Relaxed structures from a DFT study of interstitial H at the metastable form of the coincidence interface of Al-terminated θ-CuAl2(001) with Ta-terminated WC-type TaN(0001)

They can include metastable forms and reference structures, such as a clean host or a free molecule. Learned potentials proposed many of the starting structures, and made any amorphous part.

A periodic cell (Al62Cu31HN45Ta60), relaxed in r2SCAN with the first 48 atoms held:
199
Lattice="6.0007 6.0007 0 -12.0015 6.0007 0 -0.606 -0.1212 23.9864" pbc="T T T"
Cu -1.66 2.664 0.039
Cu 0.031 4.351 0.043
Al -8.391 5.079 0.221
Al -3.814 6.517 0.208
Al -0.982 6.486 0.233
Al 1.763 6.913 0.218
Al -7.09 9.76 0.18
Al -3.794 3.675 0.252
Al -6.525 7.131 0.318
Al -4.448 9.22 0.32
Al 0.665 2.027 0.424
Al 2.387 4.179 0.419
Al 4.504 6.298 0.414
Al -0.2 8.895 1.339
N -9.244 5.205 20.308
N -4.458 6.418 20.344
N -7.236 7.208 20.335
N -5.248 9.198 20.336
N -0.849 2.811 20.407
N -3.647 3.6 20.357
N -6.449 4.395 20.377
N 1.171 4.793 20.398
N -1.64 5.608 20.356
N -12.043 5.995 20.354
N 3.167 6.791 20.399
N 0.359 7.603 20.383
N -10.034 8.004 20.353
N -2.434 8.411 20.378
N -8.046 10.007 20.364
Ta -4.007 1.992 21.831
Ta -2.058 4.021 21.84
Ta -4.83 4.807 21.794
Ta -7.667 5.622 21.779
Ta -0.032 5.969 21.827
Ta -10.415 6.375 21.762
Ta -2.847 6.792 21.793
Ta -8.406 8.381 21.798
Ta -3.663 9.628 21.781
Ta -6.42 10.367 21.802
Ta -1.217 1.165 21.878
Ta 0.796 3.179 21.876
Ta 2.786 5.175 21.927
Ta -5.641 7.603 21.858
Ta -0.816 8.777 21.917
Cu -6.507 4.689 23.848
Cu -2.725 8.471 23.845
Cu -11.469 5.581 23.948
Cu -9.609 7.434 23.943
Cu -5.787 10.901 1.936
Cu -2.835 2.01 1.963
Cu -5.299 5.34 2.045
Cu 0.643 5.534 1.986
Cu -8.256 8.469 1.957
Cu -2.603 8.042 2.064
Al -1.308 3.978 2.451
Al -9.69 6.347 2.54
Al -0.565 1.185 3.005
Al 1.464 3.239 3.035
Al -7.715 4.397 3.215
Al -4.542 9.193 3.247
Al -3.227 5.974 3.331
Al -6.504 7.257 3.258
Al -7.666 10.341 3.336
Al -4.545 3.229 3.36
Al 2.498 6.189 3.402
Al -0.504 7.296 3.405
Cu -2.476 2.301 4.323
Cu -8.621 8.143 4.311
Cu -5.494 11.272 4.292
Cu 0.408 5.2 4.352
Cu -5.557 5.256 4.389
Cu -2.552 8.254 4.449
Al -0.442 3.181 5.539
Al 4.442 6.218 5.544
Al -10.623 7.249 5.541
Al -4.583 7.288 5.513
Al -6.58 9.167 5.477
Al -6.542 3.226 5.583
Al 2.448 4.241 5.593
Al -3.431 4.319 5.628
Al -7.644 6.138 5.603
Al 1.395 7.324 5.645
Al -3.51 10.285 5.611
Al -1.628 6.249 5.701
Cu -2.478 2.241 6.7
Cu -5.483 5.262 6.741
Cu -8.638 8.182 6.744
Cu -5.589 11.243 6.724
Cu 0.438 5.249 6.772
Cu -2.616 8.319 6.97
Al -5.024 8.93 7.617
Al -7.727 10.287 7.805
Al -4.495 3.227 7.916
Al -0.496 7.411 7.879
Al -7.295 4.214 8.034
Al -1.549 4.277 7.988
Al -3.469 6.285 8.031
Al 1.352 3.28 8.109
Al -9.553 6.174 8.053
Al 2.403 6.248 8.069
Al -6.753 7.041 8.056
Al -0.457 1.17 8.155
Cu -2.516 2.27 9.023
Cu -5.323 5.192 9.129
Cu -3.353 9.733 9.058
Cu -5.617 10.871 9.09
Cu 0.207 5.534 9.183
Cu -8.57 8.336 9.19
Al 0.308 7.576 10.714
Al -7.753 10.125 10.714
Al -0.867 2.845 10.774
Al -3.704 3.589 10.75
Al 1.514 4.459 10.776
Al -1.655 5.572 10.793
Al -4.385 6.469 10.847
Al 3.305 6.757 10.821
Al -7.14 7.082 10.773
Al -10.29 7.81 10.794
Al -5.142 9.171 10.831
Al -6.658 4.358 10.855
Al -9.38 5.289 10.882
Al -2.423 8.353 10.861
Cu -0.149 0.16 10.997
H 1.574 6.352 12.168
Ta -4.043 1.998 13.083
Ta 0.763 3.184 13.098
Ta -2.041 3.988 13.081
Ta -4.84 4.787 13.108
Ta 2.8 5.169 13.098
Ta -7.642 5.601 13.09
Ta -0.056 5.973 13.125
Ta -10.43 6.396 13.146
Ta -2.829 6.783 13.118
Ta -5.631 7.595 13.084
Ta -8.435 8.403 13.069
Ta -0.834 8.785 13.107
Ta -6.406 10.391 13.123
Ta -1.23 1.204 13.153
Ta -3.62 9.592 13.151
N -0.847 2.81 14.587
N -3.652 3.594 14.562
N -6.447 4.398 14.57
N 1.169 4.795 14.573
N -9.241 5.204 14.588
N -1.64 5.598 14.574
N -12.047 6.004 14.588
N -4.445 6.402 14.571
N 3.154 6.798 14.58
N -7.246 7.213 14.555
N 0.353 7.59 14.576
N -10.038 8.014 14.572
N -2.433 8.391 14.583
N -5.236 9.202 14.58
N -8.036 10 14.559
Ta -1.241 1.2 16.029
Ta -4.04 1.993 16.016
Ta 0.762 3.201 16.022
Ta -2.04 3.995 16.016
Ta -4.839 4.794 16.009
Ta 2.762 5.198 16.022
Ta -7.636 5.599 16.006
Ta -0.036 5.993 16.021
Ta -10.439 6.403 16.018
Ta -2.837 6.793 16.017
Ta -5.638 7.598 16.005
Ta -8.437 8.401 16.002
Ta -0.835 8.794 16.02
Ta -3.634 9.596 16.017
Ta -6.438 10.4 16.014
N -0.842 2.803 17.482
N -3.641 3.596 17.47
N -6.44 4.396 17.465
N 1.161 4.8 17.482
N -9.239 5.202 17.457
N -1.638 5.598 17.472
N -12.047 6.005 17.469
N -4.442 6.4 17.462
N 3.158 6.8 17.483
N -7.24 7.203 17.454
N 0.361 7.599 17.476
N -10.043 8.009 17.465
N -2.435 8.398 17.47
N -5.242 9.2 17.46
N -8.045 10.005 17.466
Ta -1.24 1.201 18.946
Ta -4.039 1.995 18.935
Ta 0.761 3.2 18.943
Ta -2.038 3.998 18.93
Ta -4.84 4.796 18.917
Ta 2.762 5.199 18.946
Ta -7.636 5.597 18.903
Ta -0.035 5.999 18.935
Ta -10.441 6.402 18.903
Ta -2.836 6.799 18.918
Ta -5.638 7.599 18.911
Ta -8.439 8.402 18.911
Ta -0.836 8.797 18.941
Ta -3.635 9.597 18.906
Ta -6.441 10.4 18.914

A periodic cell (Al62Cu31HN45Ta60), relaxed in r2SCAN with the first 48 atoms held:
199
Lattice="6.0007 6.0007 0 -12.0015 6.0007 0 -0.606 -0.1212 23.9864" pbc="T T T"
Cu -1.66 2.664 0.039
Cu 0.031 4.351 0.043
Al -8.391 5.079 0.221
Al -3.814 6.517 0.208
Al -0.982 6.486 0.233
Al 1.763 6.913 0.218
Al -7.09 9.76 0.18
Al -3.794 3.675 0.252
Al -6.525 7.131 0.318
Al -4.448 9.22 0.32
Al 0.665 2.027 0.424
Al 2.387 4.179 0.419
Al 4.504 6.298 0.414
Al -0.2 8.895 1.339
N -9.244 5.205 20.308
N -4.458 6.418 20.344
N -7.236 7.208 20.335
N -5.248 9.198 20.336
N -0.849 2.811 20.407
N -3.647 3.6 20.357
N -6.449 4.395 20.377
N 1.171 4.793 20.398
N -1.64 5.608 20.356
N -12.043 5.995 20.354
N 3.167 6.791 20.399
N 0.359 7.603 20.383
N -10.034 8.004 20.353
N -2.434 8.411 20.378
N -8.046 10.007 20.364
Ta -4.007 1.992 21.831
Ta -2.058 4.021 21.84
Ta -4.83 4.807 21.794
Ta -7.667 5.622 21.779
Ta -0.032 5.969 21.827
Ta -10.415 6.375 21.762
Ta -2.847 6.792 21.793
Ta -8.406 8.381 21.798
Ta -3.663 9.628 21.781
Ta -6.42 10.367 21.802
Ta -1.217 1.165 21.878
Ta 0.796 3.179 21.876
Ta 2.786 5.175 21.927
Ta -5.641 7.603 21.858
Ta -0.816 8.777 21.917
Cu -6.507 4.689 23.848
Cu -2.725 8.471 23.845
Cu -11.469 5.581 23.948
Cu -9.609 7.434 23.943
Cu -8.247 8.449 1.948
Cu -5.79 10.891 1.918
Cu -2.84 2.012 1.95
Cu -5.304 5.329 2.047
Cu 0.636 5.531 1.975
Cu -2.603 8.032 2.059
Al -1.32 3.983 2.454
Al -9.687 6.326 2.535
Al -0.56 1.185 2.993
Al 1.466 3.232 3.013
Al -7.716 4.385 3.208
Al -4.547 9.173 3.224
Al -3.235 5.97 3.327
Al -6.497 7.24 3.256
Al -7.676 10.326 3.308
Al -4.554 3.216 3.355
Al 2.495 6.179 3.373
Al -0.51 7.29 3.396
Cu -2.487 2.286 4.298
Cu 0.411 5.194 4.333
Cu -8.621 8.123 4.293
Cu -5.5 11.25 4.252
Cu -5.55 5.238 4.393
Cu -2.557 8.245 4.444
Al -6.576 9.145 5.443
Al -0.451 3.177 5.473
Al 4.411 6.173 5.5
Al -10.628 7.229 5.476
Al -4.581 7.27 5.517
Al -6.551 3.218 5.58
Al 2.44 4.208 5.578
Al -3.424 4.308 5.616
Al -7.626 6.113 5.594
Al 1.386 7.312 5.623
Al -3.516 10.267 5.573
Al -1.626 6.241 5.691
Cu -2.491 2.219 6.666
Cu -5.478 5.238 6.75
Cu 0.441 5.235 6.743
Cu -8.625 8.15 6.714
Cu -5.598 11.219 6.661
Cu -2.623 8.312 6.972
Al -5.03 8.937 7.614
Al -0.362 1.343 7.794
Al -0.471 7.432 7.841
Al -7.741 10.235 7.783
Al -4.438 3.21 7.919
Al -9.462 6.056 7.918
Al -1.524 4.22 7.967
Al -3.443 6.257 8.017
Al -7.258 4.159 8.077
Al 2.416 6.229 8.06
Al -6.714 7.006 8.066
Al 1.405 3.376 8.2
Cu -2.445 2.205 9.004
Cu -5.657 10.88 9.033
Cu -5.265 5.146 9.145
Cu 0.169 5.558 9.128
Cu -8.58 8.231 9.145
Cu -3.366 9.751 9.074
H 0.044 0.469 9.423
Al -3.682 3.571 10.742
Al -7.864 10.091 10.731
Al -0.895 2.828 10.801
Al -1.648 5.57 10.806
Al -4.386 6.497 10.842
Al -7.142 7.111 10.797
Al 0.368 7.517 10.773
Al -5.165 9.231 10.834
Al -6.647 4.362 10.864
Al 1.351 4.639 10.885
Al -9.35 5.353 10.868
Al 3.201 6.771 10.86
Al -10.225 7.925 10.862
Al -2.407 8.361 10.861
Cu -12.099 6.119 11.033
Ta -4.045 1.987 13.091
Ta 0.757 3.195 13.119
Ta -2.046 3.996 13.088
Ta -4.834 4.79 13.108
Ta 2.784 5.191 13.109
Ta -7.634 5.605 13.099
Ta -0.029 5.981 13.137
Ta -10.425 6.401 13.149
Ta -2.824 6.788 13.117
Ta -5.627 7.605 13.087
Ta -8.43 8.41 13.102
Ta -0.825 8.784 13.105
Ta -3.617 9.601 13.148
Ta -6.419 10.396 13.127
Ta -1.239 1.203 13.152
N -0.852 2.812 14.592
N -3.65 3.6 14.572
N -6.442 4.401 14.57
N 1.167 4.799 14.589
N -9.238 5.208 14.59
N -1.639 5.602 14.582
N -12.046 6.006 14.591
N -4.441 6.405 14.571
N 3.153 6.802 14.588
N -7.241 7.214 14.566
N 0.357 7.593 14.582
N -10.039 8.017 14.584
N -2.432 8.397 14.582
N -5.234 9.208 14.58
N -8.039 10.006 14.58
Ta -1.241 1.202 16.032
Ta -4.04 1.997 16.021
Ta 0.761 3.203 16.03
Ta -2.04 3.999 16.021
Ta -4.837 4.797 16.011
Ta 2.762 5.2 16.03
Ta -7.634 5.601 16.01
Ta -0.036 5.997 16.027
Ta -10.438 6.405 16.021
Ta -2.835 6.797 16.018
Ta -5.635 7.601 16.008
Ta -8.436 8.403 16.013
Ta -0.834 8.797 16.02
Ta -3.633 9.599 16.017
Ta -6.437 10.402 16.019
N -0.842 2.804 17.487
N -3.641 3.599 17.474
N -6.439 4.398 17.467
N 1.161 4.802 17.489
N -9.238 5.203 17.459
N -1.639 5.601 17.476
N -12.046 6.006 17.472
N -4.441 6.402 17.464
N 3.159 6.802 17.488
N -7.238 7.204 17.458
N 0.361 7.602 17.481
N -10.043 8.01 17.47
N -2.434 8.401 17.471
N -5.24 9.202 17.462
N -8.044 10.007 17.472
Ta -1.24 1.202 18.947
Ta -4.039 1.996 18.937
Ta 0.761 3.201 18.946
Ta -2.038 3.999 18.932
Ta -4.839 4.797 18.918
Ta 2.762 5.2 18.949
Ta -7.635 5.597 18.904
Ta -0.035 6 18.938
Ta -10.441 6.403 18.905
Ta -2.836 6.8 18.919
Ta -5.638 7.6 18.912
Ta -8.438 8.402 18.914
Ta -0.836 8.798 18.941
Ta -3.635 9.598 18.907
Ta -6.44 10.401 18.916

A periodic cell (Al62Cu31HN45Ta60), relaxed in r2SCAN with the first 48 atoms held:
199
Lattice="6.0007 6.0007 0 -12.0015 6.0007 0 -0.606 -0.1212 23.9864" pbc="T T T"
Cu -1.66 2.664 0.039
Cu 0.031 4.351 0.043
Al -8.391 5.079 0.221
Al -3.814 6.517 0.208
Al -0.982 6.486 0.233
Al 1.763 6.913 0.218
Al -7.09 9.76 0.18
Al -3.794 3.675 0.252
Al -6.525 7.131 0.318
Al -4.448 9.22 0.32
Al 0.665 2.027 0.424
Al 2.387 4.179 0.419
Al 4.504 6.298 0.414
Al -0.2 8.895 1.339
N -9.244 5.205 20.308
N -4.458 6.418 20.344
N -7.236 7.208 20.335
N -5.248 9.198 20.336
N -0.849 2.811 20.407
N -3.647 3.6 20.357
N -6.449 4.395 20.377
N 1.171 4.793 20.398
N -1.64 5.608 20.356
N -12.043 5.995 20.354
N 3.167 6.791 20.399
N 0.359 7.603 20.383
N -10.034 8.004 20.353
N -2.434 8.411 20.378
N -8.046 10.007 20.364
Ta -4.007 1.992 21.831
Ta -2.058 4.021 21.84
Ta -4.83 4.807 21.794
Ta -7.667 5.622 21.779
Ta -0.032 5.969 21.827
Ta -10.415 6.375 21.762
Ta -2.847 6.792 21.793
Ta -8.406 8.381 21.798
Ta -3.663 9.628 21.781
Ta -6.42 10.367 21.802
Ta -1.217 1.165 21.878
Ta 0.796 3.179 21.876
Ta 2.786 5.175 21.927
Ta -5.641 7.603 21.858
Ta -0.816 8.777 21.917
Cu -6.507 4.689 23.848
Cu -2.725 8.471 23.845
Cu -11.469 5.581 23.948
Cu -9.609 7.434 23.943
Cu -5.79 10.898 1.928
Cu -2.84 2.006 1.957
Cu -5.295 5.337 2.044
Cu 0.638 5.532 1.982
Cu -8.257 8.465 1.952
Cu -2.603 8.031 2.058
Al -1.311 3.973 2.441
Al -9.692 6.342 2.538
Al -0.565 1.186 2.998
Al 1.461 3.234 3.027
Al -7.716 4.395 3.208
Al -4.547 9.184 3.231
Al -3.224 5.966 3.331
Al -6.507 7.248 3.252
Al -7.676 10.341 3.321
Al -4.55 3.224 3.356
Al 2.486 6.188 3.398
Al -0.506 7.294 3.402
Cu -2.48 2.301 4.306
Cu 0.395 5.188 4.345
Cu -8.624 8.139 4.303
Cu -5.5 11.264 4.272
Cu -5.558 5.251 4.388
Cu -2.557 8.252 4.438
Al -0.445 3.162 5.54
Al 4.421 6.21 5.522
Al -10.623 7.238 5.516
Al -4.591 7.285 5.497
Al -6.59 9.158 5.456
Al -6.554 3.229 5.579
Al 2.434 4.229 5.584
Al -3.441 4.315 5.621
Al -7.645 6.133 5.597
Al 1.375 7.32 5.633
Al -3.512 10.284 5.59
Al -1.638 6.25 5.697
Cu -2.498 2.236 6.675
Cu -5.492 5.254 6.743
Cu -8.642 8.17 6.735
Cu -5.601 11.233 6.684
Cu 0.424 5.243 6.76
Cu -2.619 8.325 6.955
Al -5.033 8.912 7.589
Al -7.756 10.288 7.786
Al -4.491 3.208 7.914
Al -0.509 7.408 7.881
Al -1.584 4.274 7.953
Al -9.567 6.167 8.035
Al -3.476 6.306 8.023
Al -0.456 1.2 8.061
Al 1.367 3.314 8.145
Al -7.284 4.188 8.06
Al 2.38 6.257 8.059
Al -6.754 7.019 8.065
Cu -2.495 2.247 9.006
Cu -3.378 9.744 9.039
Cu -5.659 10.852 9.01
Cu -5.295 5.176 9.13
Cu 0.156 5.514 9.167
Cu -8.562 8.318 9.177
Al -0.881 2.994 10.715
Al -3.699 3.589 10.745
Al -7.822 10.143 10.736
Al -1.693 5.633 10.8
Al -4.398 6.494 10.846
Al 3.043 6.806 10.84
Al -7.143 7.112 10.788
Al 0.313 7.548 10.768
Al -10.284 7.863 10.811
Al -5.16 9.226 10.835
Al -6.62 4.362 10.868
Al 1.425 4.573 10.853
Al -9.325 5.307 10.872
Al -2.431 8.392 10.864
Cu -11.893 5.896 11.054
H -1.157 1.126 11.229
Ta -1.235 1.197 13.095
Ta -4.051 1.988 13.088
Ta 0.759 3.188 13.107
Ta -2.046 3.996 13.073
Ta -4.835 4.791 13.114
Ta 2.784 5.189 13.106
Ta -7.637 5.604 13.095
Ta -0.029 5.979 13.116
Ta -2.828 6.792 13.12
Ta -5.63 7.603 13.087
Ta -8.437 8.407 13.085
Ta -0.831 8.786 13.11
Ta -10.416 6.398 13.163
Ta -3.618 9.596 13.157
Ta -6.421 10.378 13.15
N -0.85 2.798 14.574
N -3.649 3.6 14.568
N -6.443 4.4 14.572
N 1.166 4.796 14.578
N -9.238 5.204 14.596
N -1.638 5.6 14.572
N -12.05 6.008 14.585
N -4.442 6.404 14.574
N 3.163 6.802 14.573
N -7.244 7.214 14.562
N 0.355 7.591 14.577
N -10.038 8.016 14.581
N -2.433 8.396 14.587
N -5.235 9.203 14.59
N -8.043 10 14.579
Ta -1.241 1.2 16.027
Ta -4.038 1.995 16.016
Ta 0.76 3.201 16.022
Ta -2.039 3.995 16.013
Ta -4.837 4.795 16.011
Ta 2.762 5.199 16.024
Ta -7.634 5.6 16.011
Ta -0.036 5.995 16.019
Ta -10.44 6.404 16.023
Ta -2.835 6.794 16.018
Ta -5.636 7.599 16.01
Ta -8.438 8.402 16.01
Ta -0.833 8.795 16.021
Ta -3.633 9.597 16.022
Ta -6.439 10.402 16.022
N -0.842 2.803 17.481
N -3.64 3.597 17.47
N -6.439 4.396 17.467
N 1.161 4.801 17.484
N -9.238 5.202 17.46
N -1.638 5.598 17.472
N -12.048 6.006 17.472
N -4.441 6.4 17.464
N 3.159 6.801 17.483
N -7.239 7.203 17.458
N 0.361 7.6 17.477
N -10.044 8.01 17.468
N -2.433 8.399 17.472
N -5.241 9.2 17.464
N -8.046 10.007 17.471
Ta -1.24 1.201 18.945
Ta -4.039 1.995 18.935
Ta 0.76 3.201 18.943
Ta -2.038 3.998 18.929
Ta -4.839 4.796 18.918
Ta 2.762 5.2 18.947
Ta -7.635 5.597 18.905
Ta -0.035 5.999 18.935
Ta -10.441 6.403 18.905
Ta -2.836 6.799 18.919
Ta -5.638 7.599 18.913
Ta -8.439 8.402 18.913
Ta -0.835 8.797 18.941
Ta -3.635 9.597 18.908
Ta -6.441 10.401 18.917

A periodic cell (Al62Cu31HN45Ta60), relaxed in r2SCAN with the first 48 atoms held:
199
Lattice="6.0007 6.0007 0 -12.0015 6.0007 0 -0.606 -0.1212 23.9864" pbc="T T T"
Cu -1.66 2.664 0.039
Cu 0.031 4.351 0.043
Al -8.391 5.079 0.221
Al -3.814 6.517 0.208
Al -0.982 6.486 0.233
Al 1.763 6.913 0.218
Al -7.09 9.76 0.18
Al -3.794 3.675 0.252
Al -6.525 7.131 0.318
Al -4.448 9.22 0.32
Al 0.665 2.027 0.424
Al 2.387 4.179 0.419
Al 4.504 6.298 0.414
Al -0.2 8.895 1.339
N -9.244 5.205 20.308
N -4.458 6.418 20.344
N -7.236 7.208 20.335
N -5.248 9.198 20.336
N -0.849 2.811 20.407
N -3.647 3.6 20.357
N -6.449 4.395 20.377
N 1.171 4.793 20.398
N -1.64 5.608 20.356
N -12.043 5.995 20.354
N 3.167 6.791 20.399
N 0.359 7.603 20.383
N -10.034 8.004 20.353
N -2.434 8.411 20.378
N -8.046 10.007 20.364
Ta -4.007 1.992 21.831
Ta -2.058 4.021 21.84
Ta -4.83 4.807 21.794
Ta -7.667 5.622 21.779
Ta -0.032 5.969 21.827
Ta -10.415 6.375 21.762
Ta -2.847 6.792 21.793
Ta -8.406 8.381 21.798
Ta -3.663 9.628 21.781
Ta -6.42 10.367 21.802
Ta -1.217 1.165 21.878
Ta 0.796 3.179 21.876
Ta 2.786 5.175 21.927
Ta -5.641 7.603 21.858
Ta -0.816 8.777 21.917
Cu -6.507 4.689 23.848
Cu -2.725 8.471 23.845
Cu -11.469 5.581 23.948
Cu -9.609 7.434 23.943
Cu -5.784 10.897 1.932
Cu -2.832 2.004 1.963
Cu -5.289 5.325 2.046
Cu 0.642 5.531 1.982
Cu -8.246 8.46 1.952
Cu -2.604 8.032 2.063
Al -1.303 3.968 2.453
Al -9.684 6.336 2.542
Al -0.556 1.18 3.006
Al 1.473 3.233 3.024
Al -7.717 4.384 3.214
Al -4.544 9.181 3.241
Al -3.229 5.964 3.338
Al -6.498 7.24 3.254
Al -7.666 10.333 3.327
Al -4.545 3.213 3.362
Al 2.496 6.18 3.398
Al -0.508 7.287 3.401
Cu -2.475 2.287 4.32
Cu 0.407 5.188 4.344
Cu -8.616 8.129 4.3
Cu -5.493 11.255 4.285
Cu -5.552 5.24 4.391
Cu -2.556 8.241 4.449
Al -0.434 3.161 5.524
Al 4.435 6.194 5.531
Al -10.619 7.231 5.518
Al -4.586 7.271 5.52
Al -6.579 9.154 5.464
Al -6.546 3.213 5.578
Al 2.444 4.217 5.581
Al -3.422 4.299 5.632
Al -7.638 6.117 5.593
Al 1.398 7.315 5.644
Al -3.511 10.27 5.609
Al -1.628 6.236 5.698
Cu -2.462 2.215 6.695
Cu -5.48 5.233 6.745
Cu -8.63 8.16 6.724
Cu -5.595 11.232 6.713
Cu 0.437 5.234 6.757
Cu -2.622 8.301 6.973
Al -5.032 8.924 7.616
Al -7.743 10.28 7.799
Al -4.449 3.211 7.941
Al -0.477 7.432 7.856
Al -7.279 4.175 8.05
Al -1.537 4.227 7.98
Al -9.539 6.14 8.021
Al -3.456 6.249 8.021
Al -6.729 7.007 8.047
Al -0.413 1.2 8.104
Al 2.388 6.254 8.088
Al 1.393 3.329 8.164
Cu -2.484 2.224 9.032
Cu -3.366 9.748 9.05
Cu -5.306 5.169 9.138
Cu 0.168 5.549 9.14
Cu -8.544 8.277 9.148
Cu -5.641 10.872 9.072
Al -3.652 3.707 10.705
Al -7.816 10.056 10.723
Al -0.867 2.813 10.782
Al -1.66 5.559 10.797
Al -4.4 6.5 10.84
Al 3.375 6.653 10.818
Al -7.147 7.085 10.78
Al 0.172 7.501 10.773
Al -10.25 7.904 10.808
Al -5.159 9.199 10.828
Al -6.661 4.351 10.857
Al 1.391 4.631 10.867
Al -9.393 5.323 10.868
Al -2.46 8.375 10.865
Cu -0.085 0.153 10.998
H -4.085 1.922 11.178
Ta -4.048 1.978 13.058
Ta 0.761 3.192 13.11
Ta -2.044 3.988 13.078
Ta -4.841 4.788 13.103
Ta 2.785 5.189 13.106
Ta -7.645 5.606 13.09
Ta -0.029 5.972 13.127
Ta -10.43 6.406 13.145
Ta -2.827 6.784 13.114
Ta -5.632 7.6 13.086
Ta -8.434 8.409 13.087
Ta -0.832 8.787 13.107
Ta -3.622 9.6 13.149
Ta -6.415 10.397 13.117
Ta -1.237 1.207 13.152
N -0.849 2.813 14.589
N -3.654 3.59 14.558
N -6.446 4.4 14.567
N 1.168 4.796 14.583
N -9.242 5.208 14.588
N -1.641 5.599 14.575
N -12.047 6.007 14.586
N -4.443 6.403 14.567
N 3.147 6.806 14.579
N -7.244 7.213 14.559
N 0.363 7.593 14.571
N -10.039 8.018 14.58
N -2.435 8.394 14.58
N -5.238 9.207 14.578
N -8.037 10.004 14.572
Ta -1.243 1.202 16.029
Ta -4.041 1.996 16.02
Ta 0.761 3.203 16.026
Ta -2.041 3.997 16.015
Ta -4.839 4.795 16.006
Ta 2.761 5.201 16.025
Ta -7.636 5.6 16.006
Ta -0.036 5.996 16.021
Ta -10.44 6.404 16.019
Ta -2.837 6.795 16.015
Ta -5.637 7.599 16.006
Ta -8.437 8.403 16.008
Ta -0.835 8.796 16.017
Ta -3.635 9.598 16.015
Ta -6.438 10.402 16.015
N -0.843 2.804 17.484
N -3.642 3.599 17.47
N -6.44 4.397 17.464
N 1.161 4.802 17.485
N -9.239 5.203 17.456
N -1.639 5.599 17.473
N -12.047 6.006 17.47
N -4.442 6.401 17.461
N 3.158 6.802 17.485
N -7.239 7.204 17.455
N 0.36 7.601 17.477
N -10.043 8.01 17.467
N -2.435 8.4 17.468
N -5.242 9.201 17.46
N -8.045 10.007 17.469
Ta -1.24 1.201 18.946
Ta -4.039 1.996 18.935
Ta 0.76 3.201 18.944
Ta -2.039 3.998 18.93
Ta -4.84 4.797 18.916
Ta 2.762 5.2 18.947
Ta -7.636 5.597 18.903
Ta -0.035 5.999 18.935
Ta -10.441 6.403 18.904
Ta -2.837 6.8 18.918
Ta -5.638 7.599 18.91
Ta -8.438 8.402 18.912
Ta -0.836 8.798 18.94
Ta -3.635 9.598 18.905
Ta -6.441 10.401 18.915
